Relaxed point defects in GeSn3O8 (C2/c)

Each is one defect in a periodic cell, named by the atoms that it adds and removes. Nearby atoms may have rearranged, and its site needn't be the most stable one. Unless it was free, the lattice is the bulk crystal's, which may come from another functional.

O in place of one Ge atom (Ge7O65Sn24, charge -1, atomic moments summing to 0.9 μB), loosely relaxed in r2SCAN:
96
Lattice="-0.2026 0 10.231 9.1621 0 5.1262 0 11.262 0" pbc="T T T"
Sn 2.346 1.013 1.326
Sn -0.026 9.428 1.278
O 0.903 5.089 2.001
O 0.963 7.847 2.248
O 1.258 10.669 2.178
O 1.177 2.266 2.281
O 3.221 6.164 2.91
O 3.564 9.016 2.866
O 3.527 3.385 2.984
O 3.455 0.658 3.053
Sn -0.073 1.867 3.763
Ge 4.554 1.93 3.839
Sn 2.142 4.607 3.805
Sn 4.558 7.437 3.842
Ge -0.073 7.599 3.842
Sn 6.778 10.313 3.822
Sn 2.334 10.31 3.861
O 5.655 0.659 4.629
O 1.067 6.305 4.579
O 1.169 0.538 4.75
O 5.569 3.392 4.689
O 0.981 8.983 4.688
O 0.89 3.436 4.806
O 5.891 6.164 4.771
O 5.55 9.017 4.817
O 3.487 2.219 5.397
O 7.914 2.283 5.382
O 8.146 7.853 5.433
O 3.256 5.069 5.469
O 3.472 7.855 5.547
O 7.858 10.676 5.502
O 3.348 10.545 5.623
O 8.216 5.107 5.673
Sn 2.262 0.958 6.424
Sn 6.769 1.016 6.353
Ge -0.125 3.638 6.391
Sn 4.513 3.773 6.401
O 9.13 4.262 6.42
Sn 2.088 6.57 6.352
Ge 4.498 9.312 6.393
Sn -0.127 9.413 6.393
Sn 6.901 6.671 6.488
O 1.028 4.929 7.135
O 0.904 2.237 7.229
O 5.64 10.564 7.158
O 5.817 5.072 7.266
O 5.541 7.918 7.268
O 1.152 10.671 7.304
O 5.448 2.172 7.357
O 0.859 7.828 7.359
O 7.848 0.504 8.019
O 3.202 6.188 8.044
O 3.455 9.047 7.977
O 7.879 3.272 8.097
O 3.44 3.384 8.091
O 8.025 8.977 8.104
O 3.291 0.704 8.189
O 7.929 6.338 8.216
Sn 2.051 4.648 8.901
Sn 6.671 10.311 8.906
Sn -0.176 1.872 9.026
Ge 4.455 1.962 8.956
Sn 6.856 4.651 9.013
Sn 4.455 7.488 8.957
Sn 2.238 10.311 9.006
O 5.621 0.705 9.723
O 0.983 6.341 9.696
O 1.028 3.274 9.816
O 5.471 3.385 9.82
O 0.885 8.977 9.811
O 1.061 0.502 9.892
O 5.708 6.189 9.871
O 5.455 9.049 9.937
O 3.464 2.172 10.555
O 3.096 5.075 10.645
O 8.049 7.826 10.555
O 3.369 7.92 10.646
O 7.758 10.673 10.607
O 8.005 2.239 10.678
O 7.884 4.929 10.774
O 3.272 10.565 10.753
Sn 2.01 6.672 11.421
Sn 6.649 0.96 11.489
Sn 4.397 3.774 11.512
Ge 4.413 9.313 11.522
Sn 6.822 6.568 11.565
O 5.563 10.547 12.29
O 5.657 5.065 12.448
O 5.438 7.855 12.366
O 5.42 2.219 12.515
O 8.019 3.435 13.099
O 7.741 0.54 13.163
O 7.929 8.985 13.225
O 7.844 6.304 13.336
Sn 6.774 4.6 14.117
Ge 8.982 7.601 14.072

O in place of one Ge atom (Ge7O65Sn24, charge -3, atomic moments summing to 0.9 μB), loosely relaxed in r2SCAN:
96
Lattice="-0.2026 0 10.231 9.1621 0 5.1262 0 11.262 0" pbc="T T T"
O 0.548 4.304 1.217
O 1.116 5.136 2.163
O 1.259 10.657 2.162
O 0.963 7.859 2.251
O 1.262 2.217 2.371
O 3.541 9.052 2.841
O 3.271 6.202 2.943
O 3.47 0.653 3.043
O 3.562 3.401 2.999
Ge 4.553 1.939 3.842
Sn 2.174 4.612 3.847
Sn 4.516 7.509 3.832
Sn 6.773 10.326 3.814
Sn 6.95 4.651 3.906
Sn 2.32 10.341 3.861
O 5.655 0.664 4.63
O 1.074 6.337 4.613
O 5.559 3.36 4.697
O 5.721 6.223 4.715
O 0.97 9.005 4.681
O 1.145 0.545 4.754
O 0.886 3.447 4.836
O 5.513 9.072 4.798
O 3.466 2.222 5.397
O 7.984 2.21 5.423
O 8.122 7.878 5.416
O 3.234 5.06 5.521
O 7.834 10.652 5.51
O 7.84 5.051 5.585
O 3.43 7.897 5.565
O 3.341 10.562 5.628
Sn 2.248 0.965 6.423
Sn 6.776 1.015 6.36
Sn 4.523 3.769 6.411
Sn 2.08 6.577 6.382
Sn 6.89 6.572 6.398
Ge 4.496 9.308 6.394
Sn 9.127 9.414 6.399
O 0.872 2.214 7.197
O 1.006 4.931 7.163
O 5.558 7.899 7.231
O 5.629 10.566 7.163
O 5.429 2.149 7.349
O 1.152 10.662 7.298
O 5.69 5.118 7.352
O 0.854 7.843 7.372
O 7.856 0.494 8.022
O 3.467 9.044 7.982
O 7.869 3.262 8.082
O 3.433 3.382 8.094
O 3.157 6.198 8.08
O 8.033 8.993 8.112
O 3.271 0.705 8.198
O 7.918 6.352 8.197
Sn 9.066 1.91 8.883
Sn 2 4.627 8.939
Sn 4.477 7.461 8.927
Sn 6.677 10.311 8.899
Ge 4.445 1.97 8.955
Sn 6.884 4.648 8.98
Ge 9.081 7.593 8.957
Sn 2.231 10.291 8.998
O 5.623 0.701 9.707
O 1.196 3.07 9.746
O 0.967 6.339 9.722
O 5.472 3.386 9.815
O 0.888 8.963 9.812
O 1.029 0.436 9.893
O 5.71 6.185 9.874
O 5.459 9.043 9.912
O 8.043 7.837 10.546
O 3.52 2.125 10.593
O 3.106 5.061 10.642
O 3.379 7.901 10.632
O 7.747 10.669 10.611
O 7.983 2.242 10.687
O 3.279 10.555 10.732
O 7.884 4.937 10.766
Sn 2.129 1.004 11.526
Sn 6.638 0.962 11.479
Ge 9.014 3.639 11.531
Sn 4.411 3.771 11.511
Sn 2.026 6.658 11.458
Ge 4.416 9.306 11.497
Sn 9.03 9.411 11.515
Sn 6.81 6.575 11.551
O 5.438 7.892 12.347
O 5.555 10.555 12.275
O 5.671 5.06 12.427
O 5.436 2.22 12.52
O 8.017 3.452 13.115
O 7.734 0.54 13.152
O 7.933 9.016 13.227
O 7.827 6.359 13.292
Sn 8.981 1.867 14.138
Ge 8.965 7.595 14.086

O in place of one Ge atom (Ge7O65Sn24, charge +3, atomic moments summing to 2.5 μB), loosely relaxed in r2SCAN:
96
Lattice="-0.2026 0 10.231 9.1621 0 5.1262 0 11.262 0" pbc="T T T"
O -0.022 4.326 1.274
Sn -0.025 9.411 1.278
O 0.845 5.085 1.987
O 0.989 2.177 2.124
O 1.247 10.655 2.191
O 0.955 7.838 2.263
O 3.218 6.151 2.899
O 3.553 8.993 2.854
O 3.44 3.349 2.992
O 3.414 0.676 3.068
Sn -0.062 1.754 3.813
Ge 4.556 1.918 3.839
Sn 4.556 7.427 3.841
Sn 6.775 10.251 3.822
Sn 2.167 4.655 3.873
Sn 2.336 10.251 3.858
O 5.698 0.676 4.612
O 1.059 6.298 4.596
O 5.674 3.348 4.689
O 0.806 3.448 4.718
O 0.973 8.976 4.7
O 1.212 0.531 4.753
O 5.894 6.151 4.783
O 5.559 8.993 4.829
O 3.552 2.229 5.422
O 8.157 7.838 5.42
O 3.282 5.088 5.493
O 3.469 7.883 5.525
O 7.865 10.656 5.489
O 8.119 2.18 5.553
O 3.384 10.549 5.593
O 8.266 5.084 5.696
Sn 2.102 6.633 6.345
Sn 2.349 0.914 6.4
Sn 6.743 0.919 6.362
Ge -0.127 3.718 6.391
Sn 4.573 3.803 6.373
Ge 4.505 9.306 6.382
Sn -0.127 9.433 6.394
Sn 6.891 6.726 6.493
O 1.062 4.926 7.123
O 0.878 2.216 7.15
O 5.628 10.578 7.175
O 5.848 5.09 7.261
O 5.538 7.944 7.277
O 1.148 10.714 7.303
O 5.594 2.257 7.412
O 0.864 7.844 7.365
O 3.233 6.226 8.022
O 3.451 9.058 7.952
O 7.822 0.497 8.052
O 7.782 3.211 8.144
O 3.456 3.387 8.053
O 8.013 8.958 8.096
O 3.322 0.725 8.176
O 7.936 6.307 8.214
Sn 2.133 4.726 8.864
Ge -0.171 7.601 8.939
Sn 6.672 10.281 8.925
Ge 4.455 1.985 8.955
Sn 6.776 4.727 9.049
Sn 4.454 7.535 8.958
Ge 9.08 7.602 8.976
Sn 2.236 10.28 8.988
O 5.586 0.725 9.737
O 0.973 6.306 9.7
O 1.131 3.207 9.767
O 0.896 8.957 9.818
O 1.085 0.495 9.86
O 5.454 3.387 9.858
O 5.676 6.226 9.892
O 5.457 9.059 9.961
O 3.315 2.258 10.499
O 8.044 7.846 10.548
O 3.37 7.944 10.638
O 7.762 10.715 10.608
O 3.062 5.09 10.651
O 3.28 10.579 10.737
O 8.034 2.215 10.762
O 7.848 4.928 10.788
Sn 2.018 6.725 11.422
Sn 2.166 0.919 11.549
Sn 6.562 0.916 11.511
Sn 4.339 3.805 11.538
Ge 4.403 9.307 11.532
Sn 6.808 6.633 11.568
O 5.527 10.55 12.318
O 5.629 5.088 12.42
O 5.441 7.883 12.388
O 5.358 2.229 12.489
O 7.698 0.53 13.158
O 8.104 3.447 13.192
O 7.936 8.975 13.215
O 7.851 6.297 13.317
Sn 6.744 4.655 14.04
Sn 8.971 1.754 14.098

O in place of one Sn atom (Ge8O65Sn23, charge +2, atomic moments summing to 3.4 μB), loosely relaxed in r2SCAN:
96
Lattice="-0.2026 0 10.231 9.1621 0 5.1262 0 11.262 0" pbc="T T T"
Sn 0 9.46 1.19
O 2.104 6.881 1.936
O 1.189 4.778 1.973
O 1.001 2.186 2.115
O 1.276 10.632 2.173
O 1.244 7.801 2.403
O 3.029 6.387 2.925
O 3.617 9.104 2.873
O 3.513 3.401 3.003
O 3.409 0.706 3.063
Ge 4.546 1.978 3.842
Sn 2.082 4.616 3.791
Sn 6.769 10.359 3.805
Sn 4.586 7.559 3.856
Sn 2.343 10.295 3.889
O 5.683 0.711 4.616
O 1.014 6.288 4.633
O 1.188 0.537 4.739
O 5.606 3.377 4.7
O 5.816 6.213 4.726
O 0.973 8.969 4.716
O 0.9 3.384 4.818
O 5.585 9.073 4.822
O 3.5 2.237 5.412
O 3.247 5.11 5.42
O 8.197 7.856 5.438
O 8.062 2.261 5.513
O 7.879 10.733 5.471
O 8.056 4.958 5.58
O 3.465 7.891 5.55
O 3.373 10.568 5.633
Sn 2.284 0.978 6.414
Sn 6.71 0.98 6.366
Ge 9.124 3.592 6.362
Sn 4.492 3.804 6.383
Sn 2.089 6.58 6.372
Sn 6.951 6.587 6.412
Ge 4.518 9.311 6.395
O 0.916 2.253 7.233
O 1.033 4.913 7.163
O 5.599 7.9 7.228
O 5.672 10.558 7.161
O 5.784 5.088 7.284
O 0.839 7.852 7.345
O 1.139 10.715 7.292
O 5.495 2.237 7.37
O 7.844 0.534 8.016
O 8.102 3.405 7.96
O 3.481 9.042 7.969
O 3.412 3.403 8.105
O 3.121 6.232 8.131
O 8.168 8.951 8.058
O 3.312 0.712 8.163
O 7.99 6.316 8.177
Sn -0.175 1.819 8.925
Ge 4.457 1.967 8.942
Sn 4.506 7.491 8.906
Sn 2.25 10.317 8.945
Sn 6.722 10.29 8.894
Sn 9.081 1.818 8.958
Sn 6.858 4.633 8.973
Sn 2.032 4.655 8.96
Ge 9.025 7.571 9.081
O 5.607 0.695 9.697
O 0.832 6.286 9.695
O 5.494 3.366 9.809
O 5.679 6.152 9.849
O 0.943 8.941 9.783
O 1.071 0.514 9.862
O 0.81 3.367 9.904
O 5.5 9.054 9.904
O 3.411 2.182 10.521
O 7.971 2.271 10.641
O 7.979 7.866 10.568
O 7.787 10.715 10.58
O 7.875 4.924 10.734
O 3.023 5.019 10.734
O 3.425 7.905 10.677
O 3.267 10.535 10.71
Sn 6.621 0.98 11.447
Sn 2.188 0.937 11.533
Sn 4.396 3.74 11.517
Ge 9.029 3.655 11.522
Sn 6.78 6.548 11.534
Ge 4.445 9.348 11.493
Sn 9.03 9.451 11.521
O 5.371 7.842 12.291
O 5.57 10.571 12.262
O 5.605 5.08 12.434
O 5.392 2.207 12.497
O 7.716 0.564 13.131
O 7.984 3.415 13.084
O 7.917 9.029 13.229
O 7.794 6.351 13.29
Ge 8.937 7.636 14.023
Sn 6.748 4.657 14.09

O in place of one Sn atom (Ge8O65Sn23, charge -2), loosely relaxed in r2SCAN:
96
Lattice="-0.2026 0 10.231 9.1621 0 5.1262 0 11.262 0" pbc="T T T"
Sn 0.021 9.382 1.222
O 2.2 6.969 1.919
O 0.978 2.165 2.143
O 0.964 4.808 2.087
O 1.276 10.65 2.153
O 1.163 7.892 2.454
O 3.638 9.131 2.862
O 3.492 3.408 2.982
O 3.017 6.405 2.963
O 3.397 0.724 3.074
Sn 2.026 4.651 3.711
Ge 4.537 1.994 3.834
Sn 4.572 7.539 3.804
Sn 2.33 10.283 3.864
O 5.695 0.706 4.591
O 1.193 0.534 4.747
O 5.575 3.376 4.7
O 5.797 6.213 4.718
O 0.997 6.282 4.657
O 0.974 9 4.729
O 0.896 3.387 4.824
O 5.586 9.048 4.811
O 3.485 2.207 5.417
O 3.226 5.08 5.368
O 8.071 2.227 5.528
O 8.17 7.821 5.452
O 3.462 7.882 5.51
O 7.873 10.686 5.495
O 7.928 4.883 5.625
O 3.392 10.559 5.598
Sn 2.296 0.923 6.441
Sn 6.713 0.956 6.358
Ge 9.103 3.616 6.405
Ge -0.104 3.657 6.416
Sn 4.432 3.8 6.402
Sn 2.1 6.551 6.357
Sn 6.919 6.567 6.42
Ge 4.526 9.276 6.38
Sn -0.121 9.417 6.425
O 0.913 2.208 7.227
O 1.062 4.885 7.179
O 5.573 7.876 7.24
O 5.676 10.545 7.151
O 5.46 2.202 7.339
O 5.763 5.051 7.285
O 0.864 7.829 7.334
O 1.179 10.67 7.33
O 3.488 9.056 7.906
O 7.848 0.524 8.023
O 8.004 3.313 7.983
O 3.23 6.183 7.997
O 3.38 3.396 8.124
O 8.133 8.967 8.076
O 3.33 0.684 8.184
O 7.944 6.318 8.186
Sn -0.143 1.839 8.949
Ge 4.445 1.985 8.94
Ge -0.142 7.529 8.944
Sn 6.736 10.294 8.898
Sn 9.069 1.82 8.987
Sn 6.859 4.642 8.977
Sn 4.441 7.477 8.969
Ge 9.066 7.561 9.025
Sn 2.304 10.233 9.034
Sn 2.029 4.809 9.096
O 5.632 0.709 9.688
O 0.884 6.315 9.685
O 0.818 9.044 9.735
O 5.534 3.337 9.805
O 5.76 6.195 9.827
O 1.102 0.534 9.853
O 0.816 3.379 9.95
O 5.567 9.057 9.895
O 3.335 8.195 10.448
O 3.419 2.206 10.527
O 3.266 5.128 10.604
O 8.026 7.85 10.554
O 7.813 10.72 10.601
O 7.983 2.244 10.685
O 3.338 10.697 10.736
O 7.878 4.9 10.753
Ge 4.403 9.309 11.434
Sn 2.182 0.975 11.537
Sn 6.607 0.963 11.47
Sn 4.372 3.8 11.48
Sn 6.795 6.57 11.533
O 5.402 7.858 12.297
O 5.579 10.549 12.258
O 5.626 5.077 12.439
O 5.384 2.226 12.485
O 7.997 3.405 13.104
O 7.73 0.563 13.157
O 7.906 8.967 13.212
O 7.789 6.324 13.279
Sn 6.594 10.313 14.026
Sn 6.745 4.657 14.094

O in place of one Sn atom (Ge8O65Sn23, charge -4), loosely relaxed in r2SCAN:
96
Lattice="-0.2026 0 10.231 9.1621 0 5.1262 0 11.262 0" pbc="T T T"
Sn 0.083 9.258 1.309
O 0.973 2.169 2.121
O 1.005 4.812 2.091
O 1.251 10.711 2.157
O 1.071 8.03 2.539
O 3.464 6.049 2.938
O 3.653 9.109 2.898
O 3.463 3.307 2.975
O 3.419 0.677 3.084
Sn 2.135 4.792 3.681
Ge 4.539 1.964 3.83
Sn 4.505 7.429 3.792
Sn 2.3 10.236 3.842
Sn 6.763 10.297 3.849
Sn -0.054 1.867 3.863
Ge -0.064 7.628 3.857
O 5.711 0.702 4.619
O 1.208 0.557 4.745
O 5.584 3.378 4.674
O 1.045 6.34 4.659
O 0.931 3.447 4.804
O 5.839 6.194 4.756
O 5.555 9 4.822
O 0.964 9.065 4.806
O 3.526 2.18 5.428
O 8.108 7.845 5.403
O 8.08 2.237 5.529
O 3.193 5.028 5.51
O 3.439 7.867 5.538
O 7.893 10.639 5.537
O 7.949 4.881 5.64
O 3.374 10.538 5.599
Sn 2.318 0.914 6.436
Sn 6.76 0.931 6.378
Ge 9.127 3.634 6.424
Ge -0.079 3.669 6.395
Sn 4.486 3.774 6.389
Sn 2.082 6.563 6.384
Sn 6.92 6.58 6.447
Ge 4.508 9.251 6.384
O 0.945 2.226 7.228
O 1.034 4.908 7.225
O 5.641 10.555 7.155
O 5.765 5.044 7.307
O 5.525 7.852 7.267
O 1.163 10.706 7.349
O 5.495 2.192 7.352
O 0.839 7.853 7.354
O 3.468 9.06 7.943
O 8.014 3.334 7.987
O 7.828 0.57 8.082
O 3.406 3.361 8.1
O 3.176 6.22 8.051
O 7.984 9.004 8.107
O 3.343 0.689 8.196
O 7.949 6.327 8.193
Sn -0.139 1.846 8.947
Sn 6.692 10.313 8.917
Ge 4.47 1.99 8.962
Sn 2.099 4.706 9.039
Sn 6.875 4.657 8.995
Sn 4.406 7.485 9.03
Sn 2.288 10.259 9.046
O 0.759 6.233 9.564
O 5.614 0.714 9.726
O 0.766 9.085 9.696
O 5.546 3.343 9.824
O 5.772 6.215 9.825
O 1.127 0.571 9.851
O 0.826 3.391 9.941
O 5.523 9.078 9.927
O 3.419 2.222 10.535
O 3.336 5.093 10.497
O 8.044 7.866 10.556
O 3.328 8.135 10.556
O 7.791 10.741 10.622
O 8.006 2.255 10.696
O 7.924 4.932 10.741
O 1.239 6.753 10.82
O 3.321 10.674 10.759
Sn 6.622 0.966 11.496
Sn 4.36 3.83 11.534
Sn 6.805 6.594 11.523
Ge 4.401 9.286 11.492
Sn 2.197 0.981 11.558
Sn 9.028 9.455 11.557
O 5.45 7.87 12.339
O 5.575 10.557 12.291
O 5.747 5.013 12.387
O 5.391 2.211 12.493
O 8.017 3.41 13.105
O 7.729 0.557 13.19
O 7.864 8.998 13.187
O 7.797 6.348 13.27
Ge 8.921 7.641 14.034
Sn 6.77 4.674 14.104

O in place of one Sn atom (Ge8O65Sn23, charge +1, atomic moments summing to 2.6 μB), loosely relaxed in r2SCAN:
96
Lattice="-0.2026 0 10.231 9.1621 0 5.1262 0 11.262 0" pbc="T T T"
Sn 0.003 9.448 1.196
O 2.203 6.956 1.883
O 1.117 4.808 1.99
O 0.994 2.184 2.113
O 1.277 10.643 2.167
O 1.257 7.85 2.385
O 3.057 6.401 2.91
O 3.632 9.111 2.891
O 3.506 3.413 2.995
O 3.398 0.721 3.07
Ge 4.542 1.983 3.84
Sn 2.079 4.634 3.773
Sn 6.751 10.338 3.791
Sn 4.603 7.553 3.85
Sn 2.343 10.296 3.882
O 5.678 0.708 4.61
O 1.032 6.287 4.63
O 1.19 0.536 4.742
O 5.6 3.377 4.695
O 5.816 6.205 4.739
O 0.985 8.971 4.711
O 0.897 3.394 4.809
O 5.591 9.059 4.849
O 3.495 2.232 5.413
O 3.247 5.103 5.413
O 8.178 7.849 5.444
O 8.057 2.247 5.511
O 3.468 7.877 5.547
O 7.867 10.715 5.466
O 8.05 4.951 5.576
O 3.379 10.558 5.628
Sn 2.289 0.956 6.422
Sn 6.707 0.958 6.362
Ge 9.11 3.581 6.366
Sn 4.485 3.797 6.385
Sn 2.094 6.572 6.377
Sn 6.934 6.59 6.43
Ge 4.514 9.288 6.409
Sn -0.122 9.441 6.391
O 0.914 2.24 7.226
O 1.037 4.902 7.172
O 5.67 10.545 7.167
O 5.796 5.061 7.283
O 0.84 7.838 7.349
O 5.571 7.876 7.267
O 1.151 10.698 7.306
O 5.49 2.223 7.361
O 7.846 0.524 8.015
O 8.085 3.388 7.963
O 3.471 9.043 7.959
O 3.411 3.397 8.106
O 3.128 6.207 8.119
O 8.164 8.944 8.056
O 3.312 0.705 8.173
O 8.009 6.302 8.168
Ge 4.456 1.966 8.941
Sn 6.723 10.28 8.897
Sn 9.08 1.815 8.962
Sn 6.867 4.641 8.987
Sn 2.037 4.654 8.975
Sn 4.449 7.489 8.976
Ge 9.061 7.568 9.049
Sn 2.26 10.29 8.984
O 5.617 0.699 9.686
O 0.818 6.293 9.701
O 5.5 3.364 9.804
O 5.7 6.155 9.845
O 0.871 8.975 9.754
O 1.07 0.521 9.857
O 0.805 3.365 9.91
O 5.518 9.047 9.915
O 3.411 2.2 10.52
O 7.973 2.259 10.648
O 8.008 7.851 10.553
O 3.381 8.032 10.599
O 7.796 10.71 10.579
O 7.88 4.923 10.748
O 3.028 5.025 10.729
O 3.294 10.61 10.718
Sn 6.608 0.964 11.447
Sn 2.19 0.945 11.529
Ge 9.032 3.652 11.522
Sn 4.398 3.758 11.508
Sn 6.777 6.567 11.537
Ge 4.41 9.306 11.483
O 5.552 10.569 12.256
O 5.607 5.086 12.437
O 5.45 7.889 12.358
O 5.387 2.214 12.493
O 7.705 0.558 13.132
O 7.987 3.411 13.089
O 7.907 9.026 13.204
O 7.805 6.342 13.288
Sn 8.984 1.811 14.045
Ge 8.922 7.643 14.026
Sn 6.752 4.663 14.089

O in place of one Sn atom (Ge8O65Sn23, charge -1, atomic moments summing to 0.9 μB), loosely relaxed in r2SCAN:
96
Lattice="-0.2026 0 10.231 9.1621 0 5.1262 0 11.262 0" pbc="T T T"
Sn 0.009 9.411 1.196
O 2.191 6.911 1.852
O 0.99 2.181 2.141
O 1.011 4.822 2.077
O 1.279 10.636 2.157
O 1.203 7.832 2.369
O 3.034 6.398 2.891
O 3.621 9.115 2.878
O 3.5 3.408 2.981
O 3.4 0.72 3.073
Sn 2.04 4.623 3.733
Ge 4.545 1.997 3.834
Sn 4.587 7.554 3.832
Sn 2.336 10.298 3.878
O 5.69 0.708 4.598
O 1.02 6.293 4.629
O 1.187 0.535 4.744
O 5.58 3.381 4.703
O 5.798 6.217 4.728
O 0.973 8.986 4.703
O 0.896 3.378 4.824
O 5.583 9.062 4.832
O 3.485 2.222 5.411
O 3.236 5.095 5.358
O 8.174 7.833 5.449
O 8.069 2.238 5.534
O 3.46 7.884 5.523
O 7.868 10.705 5.489
O 7.941 4.901 5.629
O 3.381 10.556 5.623
Sn 2.288 0.95 6.431
Sn 6.707 0.965 6.361
Ge 9.108 3.629 6.396
Ge -0.11 3.658 6.415
Sn 4.442 3.808 6.403
Sn 2.094 6.552 6.356
Sn 6.923 6.581 6.427
Ge 4.516 9.276 6.408
Sn -0.127 9.417 6.415
O 0.906 2.22 7.231
O 1.062 4.891 7.17
O 5.669 10.544 7.163
O 5.463 2.21 7.345
O 5.768 5.062 7.292
O 0.861 7.834 7.325
O 5.569 7.881 7.26
O 1.16 10.687 7.304
O 7.839 0.516 8.024
O 8.029 3.336 7.978
O 3.224 6.179 7.996
O 3.477 9.042 7.959
O 3.381 3.399 8.119
O 8.153 8.955 8.063
O 3.32 0.695 8.175
O 7.968 6.319 8.18
Sn -0.161 1.849 8.948
Ge 4.445 1.986 8.939
Ge -0.138 7.537 8.942
Sn 6.715 10.278 8.903
Sn 9.064 1.817 8.976
Sn 6.863 4.64 8.979
Sn 4.433 7.444 8.981
Ge 9.058 7.563 9.037
Sn 2.269 10.284 8.996
Sn 2.027 4.798 9.083
O 5.618 0.698 9.689
O 0.898 6.324 9.687
O 0.847 9.038 9.737
O 5.537 3.333 9.804
O 5.771 6.196 9.831
O 1.087 0.542 9.857
O 0.811 3.387 9.946
O 5.511 9.042 9.909
O 3.419 2.195 10.527
O 3.272 5.123 10.588
O 8.014 7.854 10.551
O 3.352 8.08 10.564
O 7.79 10.702 10.595
O 7.982 2.244 10.676
O 7.887 4.909 10.749
O 3.31 10.636 10.725
Sn 2.184 0.964 11.537
Sn 6.604 0.969 11.463
Sn 4.377 3.798 11.477
Sn 6.796 6.567 11.545
Ge 4.411 9.311 11.474
O 5.421 7.871 12.332
O 5.566 10.559 12.266
O 5.625 5.081 12.443
O 5.383 2.228 12.485
O 7.99 3.412 13.1
O 7.722 0.567 13.151
O 7.917 8.979 13.219
O 7.797 6.327 13.286
Sn 6.588 10.319 14.026
Sn 6.747 4.662 14.1

O in place of one Sn atom (Ge8O65Sn23, charge -3, atomic moments summing to 0.9 μB), loosely relaxed in r2SCAN:
96
Lattice="-0.2026 0 10.231 9.1621 0 5.1262 0 11.262 0" pbc="T T T"
Sn 0.045 9.311 1.328
O 0.977 2.181 2.119
O 1.005 4.833 2.069
O 1.251 10.72 2.169
O 1.02 8.006 2.497
O 3.45 6.059 2.93
O 3.634 9.098 2.889
O 3.464 3.315 2.973
O 3.417 0.679 3.078
Sn 2.131 4.794 3.678
Ge 4.533 1.966 3.827
Sn 4.499 7.428 3.799
Sn 6.741 10.305 3.841
Sn -0.055 1.866 3.861
Ge -0.075 7.626 3.857
Sn 2.308 10.247 3.85
O 5.703 0.706 4.618
O 1.208 0.562 4.748
O 5.587 3.374 4.67
O 1.045 6.344 4.656
O 0.928 3.455 4.801
O 5.844 6.194 4.751
O 5.555 8.999 4.823
O 0.965 9.062 4.792
O 3.525 2.18 5.424
O 8.143 7.821 5.432
O 8.078 2.239 5.53
O 3.191 5.026 5.509
O 3.438 7.869 5.543
O 7.879 10.645 5.527
O 7.975 4.9 5.626
O 3.375 10.542 5.603
Sn 2.317 0.918 6.439
Sn 6.753 0.932 6.377
Ge 9.127 3.633 6.423
Ge -0.081 3.669 6.395
Sn 4.492 3.772 6.376
Sn 2.084 6.563 6.381
Sn 6.906 6.575 6.45
Ge 4.504 9.254 6.386
O 0.944 2.231 7.23
O 1.027 4.914 7.243
O 5.638 10.554 7.159
O 5.769 5.034 7.305
O 5.522 7.85 7.263
O 1.16 10.703 7.346
O 5.498 2.189 7.351
O 0.84 7.85 7.375
O 3.465 9.055 7.946
O 8.021 3.341 7.985
O 7.826 0.571 8.079
O 3.416 3.333 8.077
O 3.172 6.206 8.056
O 7.967 9.011 8.119
O 3.343 0.682 8.195
O 7.937 6.326 8.196
Sn -0.148 1.842 8.945
Sn 6.678 10.319 8.925
Ge 4.476 1.978 8.958
Sn 2.131 4.641 9.007
Sn 6.875 4.655 8.999
Sn 4.419 7.479 9.017
Sn 2.28 10.26 9.04
O 0.878 6.308 9.615
O 5.611 0.708 9.733
O 0.768 9.078 9.726
O 5.543 3.341 9.82
O 5.766 6.207 9.838
O 1.12 0.571 9.85
O 0.816 3.4 9.929
O 5.515 9.068 9.933
O 3.418 2.221 10.526
O 3.318 5.071 10.491
O 3.322 8.107 10.546
O 8.048 7.863 10.563
O 7.785 10.738 10.624
O 8.007 2.257 10.692
O 7.925 4.934 10.748
O 1.357 6.766 10.828
O 3.309 10.657 10.756
Sn 6.624 0.969 11.498
Sn 4.369 3.826 11.534
Sn 6.809 6.595 11.533
Ge 4.389 9.275 11.489
Sn 9.03 9.455 11.549
Sn 2.197 0.98 11.552
O 5.446 7.869 12.343
O 5.562 10.556 12.286
O 5.75 5.021 12.392
O 5.388 2.211 12.49
O 8.011 3.407 13.101
O 7.721 0.556 13.19
O 7.86 9.012 13.189
O 7.829 6.345 13.29
Ge 8.903 7.675 14.038
Sn 6.769 4.668 14.106
